Relaxed structures: Fm-3m Au(111) on Pbcn CaNb2O6(100)

4 cells of Au(111) on 1 of CaNb2O6(100), with [1-21] along [001]; the film is strained by +3.4% and −1.3% in the plane and −1.4% along its normal. The learned potential PET-MAD placed the film on the substrate, for up to three pairs of terminations. DFT then relaxed up to 6 Å on each side of the interface, with the rest of the substrate held and the rest of the film rigid, and the same atoms of each slab alone.

The interface (Au20Ca6Nb12O36), relaxed in r2SCAN+rVV10:
74
Lattice="5.2063 0 0 0 5.7365 0 0 0 48" pbc="T T F"
Ca 3.979 4.185 7.086
O 3.167 2.338 7.871
O 0.584 3.453 8.009
O 5.064 0.3 8.077
O 2.55 5.35 8.174
Nb 3.648 1.117 9.064
Nb 1.05 4.713 9.176
O 1.937 0.835 10.258
O 4.553 4.96 10.308
O 4.552 2.091 10.484
O 1.954 3.67 10.531
Nb 1.037 1.801 11.674
Nb 3.646 3.944 11.678
O 2.544 2.479 12.666
O 5.147 3.258 12.666
O 0.49 0.541 12.818
O 3.093 5.195 12.818
Ca 3.905 1.287 14.147
Ca 1.302 4.449 14.147
O 2.113 0.541 15.476
O 4.716 5.195 15.476
O 0.059 2.479 15.628
O 2.663 3.258 15.628
Nb 1.562 1.794 16.619
Nb 4.165 3.942 16.619
O 3.25 2.077 17.784
O 0.647 3.659 17.784
O 0.647 0.791 18.001
O 3.25 4.945 18.001
Nb 4.165 1.074 19.165
Nb 1.562 4.662 19.165
O 2.663 0.39 20.157
O 0.059 5.347 20.157
O 4.716 2.327 20.309
O 2.113 3.41 20.309
Ca 1.302 1.581 21.638
Ca 3.905 4.156 21.638
O 3.093 2.327 22.966
O 0.49 3.41 22.966
O 5.147 0.39 23.119
O 2.544 5.347 23.119
Nb 3.638 1.07 24.115
Nb 1.04 4.659 24.109
O 1.951 0.782 25.311
O 4.567 4.934 25.254
O 4.553 2.037 25.521
O 1.957 3.645 25.479
Nb 3.654 3.899 26.617
Nb 1.035 1.755 26.734
O 5.152 3.259 27.618
O 2.467 2.574 27.714
O 3.183 5.188 27.75
O 0.529 0.56 27.947
Ca 1.381 4.439 28.7
Au 5.111 1.439 31.294
Au 2.498 0.025 31.409
Au 2.479 2.877 31.377
Au 5.038 4.304 31.436
Au 0.776 0.029 33.733
Au 3.413 1.459 33.728
Au 0.783 2.873 33.732
Au 3.361 4.321 33.762
Au 4.287 0.021 36.06
Au 1.684 1.455 36.06
Au 4.287 2.889 36.06
Au 1.684 4.323 36.06
Au 2.566 0.016 38.392
Au 5.169 1.45 38.392
Au 2.566 2.885 38.392
Au 5.169 4.319 38.392
Au 0.844 0.017 40.778
Au 3.447 1.451 40.778
Au 0.844 2.885 40.778
Au 3.447 4.319 40.778

The strained slab of Fm-3m Au(111) alone (Au20), relaxed in r2SCAN+rVV10:
20
Lattice="5.2063 0 0 0 5.7365 0 0 0 23.04" pbc="T T F"
Au 2.473 0.041 6.85
Au 5.075 1.474 6.849
Au 2.472 2.91 6.849
Au 5.076 4.342 6.85
Au 0.776 0.042 9.202
Au 3.379 1.476 9.202
Au 0.776 2.91 9.202
Au 3.379 4.344 9.202
Au 4.279 0.043 11.521
Au 1.676 1.477 11.521
Au 4.279 2.911 11.521
Au 1.676 4.345 11.521
Au 2.558 0.038 13.854
Au 5.161 1.472 13.854
Au 2.558 2.906 13.854
Au 5.161 4.341 13.854
Au 0.836 0.038 16.239
Au 3.439 1.473 16.239
Au 0.836 2.907 16.239
Au 3.439 4.341 16.239
